Relaxed crystal structures

Ba3WC3 (P63), relaxed in r2SCAN:
{"group": "P6_3", "cell": {"a": 8.567, "c": 5.938}, "sites": [["Ba", "6c", 0.367, 0.0997, 0.25], ["W", "2b", "1/3", "2/3", 0.2791], ["C", "6c", 0.2821, 0.4215, 0.2334]]}

La2MgC4 (P4/mbm), relaxed in r2SCAN:
{"group": "P4/mbm", "cell": {"a": 7.193, "c": 4.196}, "sites": [["La", "4g", 0.1826, 0.6826, 0], ["Mg", "2b", 0, 0, 0.5], ["C", "2a", 0, 0, 0], ["C", "2c", 0, 0.5, 0.5], ["C", "4h", 0.6309, 0.1309, 0.5]]}

LiBa2C3F (P4/mbm), relaxed in r2SCAN:
{"group": "P4/mbm", "cell": {"a": 7.608, "c": 4.176}, "sites": [["Ba", "4g", 0.1821, 0.6821, 0], ["Li", "2b", 0, 0, 0.5], ["F", "2a", 0, 0, 0], ["C", "2c", 0, 0.5, 0.5], ["C", "4h", 0.6233, 0.1233, 0.5]]}

Lu2Sc2C3 (I213), relaxed in r2SCAN:
{"group": "I2_13", "cell": {"a": 7.431}, "sites": [["Sc", "8a", 0.0432, 0.0432, 0.0432], ["Lu", "8a", 0.2972, 0.2972, 0.2972], ["C", "12b", 0.3864, 0, 0.25]]}

Lu3YC3 (R3c), relaxed in r2SCAN:
{"group": "R3c", "cell": {"a": 10.921, "c": 6.55}, "sites": [["Y", "6a", 0, 0, 0.092], ["Lu", "18b", 0.8664, 0.224, 0.6244], ["C", "18b", 0.8247, 0.0341, 0.414]]}

Ca2Th2C3 (I213), relaxed in r2SCAN:
{"group": "I2_13", "cell": {"a": 8.132}, "sites": [["Th", "8a", 0.0379, 0.0379, 0.0379], ["Ca", "8a", 0.3006, 0.3006, 0.3006], ["C", "12b", 0.3947, 0, 0.25]]}

Lu2Y2C3 (I213), relaxed in r2SCAN:
{"group": "I2_13", "cell": {"a": 7.757}, "sites": [["Lu", "8a", 0.0422, 0.0422, 0.0422], ["Y", "8a", 0.2955, 0.2955, 0.2955], ["C", "12b", 0.3858, 0, 0.25]]}
